Relaxed structures: KSrNb2O6

In KSrNb2O6, every Nb atom was replaced by Ti, Zr or Hf. Each began in the structure of KSrNb2O6, and the atoms and the lattice relaxed within its symmetry.

KSrNb2O6 (P4/mmm), relaxed in PBEsol (our DFT code):
{"group": "P4/mmm", "cell": {"a": 5.658, "c": 4.001}, "sites": [["K", "1a", 0, 0, 0], ["Nb", "2e", 0, 0.5, 0.5], ["O", "2f", 0, 0.5, 0], ["O", "4k", 0.2572, 0.2572, 0.5], ["Sr", "1c", 0.5, 0.5, 0]]}

KSrNb2O6 (P4/mmm), relaxed in optB88-vdW+U (VASP):
{"group": "P4/mmm", "cell": {"a": 5.701, "c": 4.031}, "sites": [["K", "1a", 0, 0, 0], ["Nb", "2e", 0, 0.5, 0.5], ["O", "2f", 0, 0.5, 0], ["O", "4k", 0.2571, 0.2571, 0.5], ["Sr", "1c", 0.5, 0.5, 0]]}

KSrNb2O6 (P4/mmm), relaxed in r2SCAN (our DFT code):
{"group": "P4/mmm", "cell": {"a": 5.679, "c": 4.016}, "sites": [["K", "1a", 0, 0, 0], ["Nb", "2e", 0, 0.5, 0.5], ["O", "2f", 0, 0.5, 0], ["O", "4k", 0.2572, 0.2572, 0.5], ["Sr", "1c", 0.5, 0.5, 0]]}

KSrNb2O6 (P4/mmm), relaxed in OFR2 (VASP):
{"group": "P4/mmm", "cell": {"a": 5.664, "c": 4.005}, "sites": [["K", "1a", 0, 0, 0], ["Nb", "2e", 0, 0.5, 0.5], ["O", "2f", 0, 0.5, 0], ["O", "4k", 0.257, 0.257, 0.5], ["Sr", "1c", 0.5, 0.5, 0]]}

KSrNb2O6 (P4/mmm), relaxed in HSE06 (our DFT code):
{"group": "P4/mmm", "cell": {"a": 5.658, "c": 4.001}, "sites": [["K", "1a", 0, 0, 0], ["Nb", "2e", 0, 0.5, 0.5], ["O", "2f", 0, 0.5, 0], ["O", "4k", 0.2571, 0.2571, 0.5], ["Sr", "1c", 0.5, 0.5, 0]]}

KSrNb2O6 (P4/mmm), relaxed in WC (SIESTA):
{"group": "P4/mmm", "cell": {"a": 5.666, "c": 4.003}, "sites": [["K", "1a", 0, 0, 0], ["Nb", "2e", 0, 0.5, 0.5], ["O", "2f", 0, 0.5, 0], ["O", "4k", 0.2573, 0.2573, 0.5], ["Sr", "1c", 0.5, 0.5, 0]]}

KSrTi2O6 (P4/mmm), relaxed in optB88-vdW+U (VASP):
{"group": "P4/mmm", "cell": {"a": 5.596, "c": 3.954}, "sites": [["K", "1a", 0, 0, 0], ["O", "2f", 0, 0.5, 0], ["O", "4k", 0.2574, 0.2574, 0.5], ["Sr", "1c", 0.5, 0.5, 0], ["Ti", "2e", 0, 0.5, 0.5]]}

KSrTi2O6 (P4/mmm), relaxed in r2SCAN (our DFT code):
{"group": "P4/mmm", "cell": {"a": 5.539, "c": 3.914}, "sites": [["K", "1a", 0, 0, 0], ["O", "2f", 0, 0.5, 0], ["O", "4k", 0.257, 0.257, 0.5], ["Sr", "1c", 0.5, 0.5, 0], ["Ti", "2e", 0, 0.5, 0.5]]}

KSrTi2O6 (P4/mmm), relaxed in OFR2 (VASP):
{"group": "P4/mmm", "cell": {"a": 5.527, "c": 3.906}, "sites": [["K", "1a", 0, 0, 0], ["O", "2f", 0, 0.5, 0], ["O", "4k", 0.2569, 0.2569, 0.5], ["Sr", "1c", 0.5, 0.5, 0], ["Ti", "2e", 0, 0.5, 0.5]]}

KSrTi2O6 (P4/mmm), relaxed in HSE06 (our DFT code):
{"group": "P4/mmm", "cell": {"a": 5.522, "c": 3.904}, "sites": [["K", "1a", 0, 0, 0], ["O", "2f", 0, 0.5, 0], ["O", "4k", 0.257, 0.257, 0.5], ["Sr", "1c", 0.5, 0.5, 0], ["Ti", "2e", 0, 0.5, 0.5]]}

KSrTi2O6 (P4/mmm), relaxed in WC (SIESTA):
{"group": "P4/mmm", "cell": {"a": 5.521, "c": 3.902}, "sites": [["K", "1a", 0, 0, 0], ["O", "2f", 0, 0.5, 0], ["O", "4k", 0.2573, 0.2573, 0.5], ["Sr", "1c", 0.5, 0.5, 0], ["Ti", "2e", 0, 0.5, 0.5]]}

KSrZr2O6 (P4/mmm), relaxed in optB88-vdW+U (VASP):
{"group": "P4/mmm", "cell": {"a": 5.913, "c": 4.173}, "sites": [["K", "1a", 0, 0, 0], ["O", "2f", 0, 0.5, 0], ["O", "4k", 0.2606, 0.2606, 0.5], ["Sr", "1c", 0.5, 0.5, 0], ["Zr", "2e", 0, 0.5, 0.5]]}

KSrZr2O6 (P4/mmm), relaxed in r2SCAN (our DFT code):
{"group": "P4/mmm", "cell": {"a": 5.893, "c": 4.159}, "sites": [["K", "1a", 0, 0, 0], ["O", "2f", 0, 0.5, 0], ["O", "4k", 0.2608, 0.2608, 0.5], ["Sr", "1c", 0.5, 0.5, 0], ["Zr", "2e", 0, 0.5, 0.5]]}

KSrZr2O6 (P4/mmm), relaxed in OFR2 (VASP):
{"group": "P4/mmm", "cell": {"a": 5.876, "c": 4.147}, "sites": [["K", "1a", 0, 0, 0], ["O", "2f", 0, 0.5, 0], ["O", "4k", 0.2609, 0.2609, 0.5], ["Sr", "1c", 0.5, 0.5, 0], ["Zr", "2e", 0, 0.5, 0.5]]}

KSrZr2O6 (P4/mmm), relaxed in HSE06 (our DFT code):
{"group": "P4/mmm", "cell": {"a": 5.879, "c": 4.15}, "sites": [["K", "1a", 0, 0, 0], ["O", "2f", 0, 0.5, 0], ["O", "4k", 0.2607, 0.2607, 0.5], ["Sr", "1c", 0.5, 0.5, 0], ["Zr", "2e", 0, 0.5, 0.5]]}

KSrHf2O6 (P4/mmm), relaxed in optB88-vdW+U (VASP):
{"group": "P4/mmm", "cell": {"a": 5.857, "c": 4.136}, "sites": [["Hf", "2e", 0, 0.5, 0.5], ["K", "1a", 0, 0, 0], ["O", "2f", 0, 0.5, 0], ["O", "4k", 0.2597, 0.2597, 0.5], ["Sr", "1c", 0.5, 0.5, 0]]}

KSrHf2O6 (P4/mmm), relaxed in r2SCAN (our DFT code):
{"group": "P4/mmm", "cell": {"a": 5.849, "c": 4.13}, "sites": [["Hf", "2e", 0, 0.5, 0.5], ["K", "1a", 0, 0, 0], ["O", "2f", 0, 0.5, 0], ["O", "4k", 0.26, 0.26, 0.5], ["Sr", "1c", 0.5, 0.5, 0]]}

KSrHf2O6 (P4/mmm), relaxed in OFR2 (VASP):
{"group": "P4/mmm", "cell": {"a": 5.815, "c": 4.106}, "sites": [["Hf", "2e", 0, 0.5, 0.5], ["K", "1a", 0, 0, 0], ["O", "2f", 0, 0.5, 0], ["O", "4k", 0.2597, 0.2597, 0.5], ["Sr", "1c", 0.5, 0.5, 0]]}

KSrHf2O6 (P4/mmm), relaxed in HSE06 (our DFT code):
{"group": "P4/mmm", "cell": {"a": 5.852, "c": 4.133}, "sites": [["Hf", "2e", 0, 0.5, 0.5], ["K", "1a", 0, 0, 0], ["O", "2f", 0, 0.5, 0], ["O", "4k", 0.2601, 0.2601, 0.5], ["Sr", "1c", 0.5, 0.5, 0]]}

KSrHf2O6 (P4/mmm), held on the lattice of KSrNb2O6, relaxed in PBEsol (our DFT code):
{"group": "P4/mmm", "cell": {"a": 5.658, "c": 4.001}, "sites": [["Hf", "2e", 0, 0.5, 0.5], ["K", "1a", 0, 0, 0], ["O", "2f", 0, 0.5, 0], ["O", "4k", 0.2605, 0.2605, 0.5], ["Sr", "1c", 0.5, 0.5, 0]]}

KSrHf2O6 (P4/mmm), held on the lattice of KSrNb2O6, relaxed in optB88-vdW+U (VASP):
{"group": "P4/mmm", "cell": {"a": 5.701, "c": 4.031}, "sites": [["Hf", "2e", 0, 0.5, 0.5], ["K", "1a", 0, 0, 0], ["O", "2f", 0, 0.5, 0], ["O", "4k", 0.2597, 0.2597, 0.5], ["Sr", "1c", 0.5, 0.5, 0]]}

KSrHf2O6 (P4/mmm), held on the lattice of KSrNb2O6, relaxed in r2SCAN (our DFT code):
{"group": "P4/mmm", "cell": {"a": 5.679, "c": 4.016}, "sites": [["Hf", "2e", 0, 0.5, 0.5], ["K", "1a", 0, 0, 0], ["O", "2f", 0, 0.5, 0], ["O", "4k", 0.26, 0.26, 0.5], ["Sr", "1c", 0.5, 0.5, 0]]}

KSrHf2O6 (P4/mmm), held on the lattice of KSrNb2O6, relaxed in OFR2 (VASP):
{"group": "P4/mmm", "cell": {"a": 5.664, "c": 4.005}, "sites": [["Hf", "2e", 0, 0.5, 0.5], ["K", "1a", 0, 0, 0], ["O", "2f", 0, 0.5, 0], ["O", "4k", 0.2598, 0.2598, 0.5], ["Sr", "1c", 0.5, 0.5, 0]]}

KSrHf2O6 (P4/mmm), held on the lattice of KSrNb2O6, relaxed in HSE06 (our DFT code):
{"group": "P4/mmm", "cell": {"a": 5.658, "c": 4.001}, "sites": [["Hf", "2e", 0, 0.5, 0.5], ["K", "1a", 0, 0, 0], ["O", "2f", 0, 0.5, 0], ["O", "4k", 0.2602, 0.2602, 0.5], ["Sr", "1c", 0.5, 0.5, 0]]}
